Relaxed structures: Pm-3m FeRh(110) on F-43m CuI(110)

2 cells of FeRh(110) on 1 of CuI(110), with [1-10] along [1-10]; the film is strained by +0.3% and +0.3% in the plane and −0.3% along its normal. The learned potential PET-MAD placed the film on the substrate, for up to three pairs of terminations. DFT then relaxed up to 6 Å on each side of the interface, with the rest of the substrate held and the rest of the film rigid, and the same atoms of each slab alone.

The interface (9 Cu, 12 Fe, 9 I and 12 Rh atoms), relaxed in r2SCAN+rVV10:
42
Lattice="4.2321 0 0 0 5.9851 0 0 0 43.2" pbc="T T F"
I 2.1 1.431 6.722
Cu 4.214 0.667 7.913
Cu 2.138 2.717 8.905
I 0.013 4.346 9.037
Cu 0.006 5.941 11.038
I 2.12 1.448 11.16
Cu 2.116 2.993 13.234
I 0 4.489 13.234
Cu 0 0 15.35
I 2.116 1.496 15.35
Cu 2.116 2.993 17.466
I 0 4.489 17.466
Cu 0.074 0.046 19.542
I 2.181 1.515 19.589
I 0.051 4.473 21.638
Cu 2.145 3.022 21.795
I 2.492 1.226 23.593
Cu 1.183 4.167 24.008
Fe 1.591 2.701 25.889
Fe 1.581 5.675 25.897
Rh 3.692 4.194 26.035
Rh 3.73 1.204 26.073
Rh 1.55 4.191 28.049
Rh 1.537 1.199 28.065
Fe 3.664 2.703 28.053
Fe 3.663 5.682 28.05
Rh 3.657 1.199 30.168
Fe 1.542 2.697 30.16
Rh 3.658 4.192 30.169
Fe 1.542 5.686 30.159
Rh 1.539 1.2 32.27
Fe 3.655 2.696 32.27
Rh 1.539 4.192 32.27
Fe 3.655 5.689 32.27
Rh 3.655 1.2 34.374
Fe 1.539 2.696 34.374
Rh 3.655 4.192 34.374
Fe 1.539 5.689 34.374
Rh 1.539 1.2 36.478
Fe 3.655 2.696 36.478
Rh 1.539 4.192 36.478
Fe 3.655 5.689 36.478

The strained slab of Pm-3m FeRh(110) alone (12 Fe and 12 Rh atoms), relaxed in r2SCAN+rVV10:
24
Lattice="4.2321 0 0 0 5.9851 0 0 0 24" pbc="T T F"
Fe 1.643 2.718 6.687
Fe 1.643 5.71 6.687
Rh 3.757 1.221 6.858
Rh 3.757 4.214 6.858
Rh 1.646 1.221 8.845
Fe 3.762 2.718 8.824
Rh 1.646 4.214 8.845
Fe 3.762 5.71 8.824
Rh 3.763 1.221 10.95
Fe 1.647 2.718 10.947
Rh 3.763 4.214 10.95
Fe 1.647 5.71 10.947
Rh 1.646 1.221 13.052
Fe 3.762 2.718 13.052
Rh 1.646 4.214 13.052
Fe 3.762 5.71 13.052
Rh 3.762 1.221 15.156
Fe 1.646 2.718 15.156
Rh 3.762 4.214 15.156
Fe 1.646 5.71 15.156
Rh 1.646 1.221 17.26
Fe 3.762 2.718 17.26
Rh 1.646 4.214 17.26
Fe 3.762 5.71 17.26
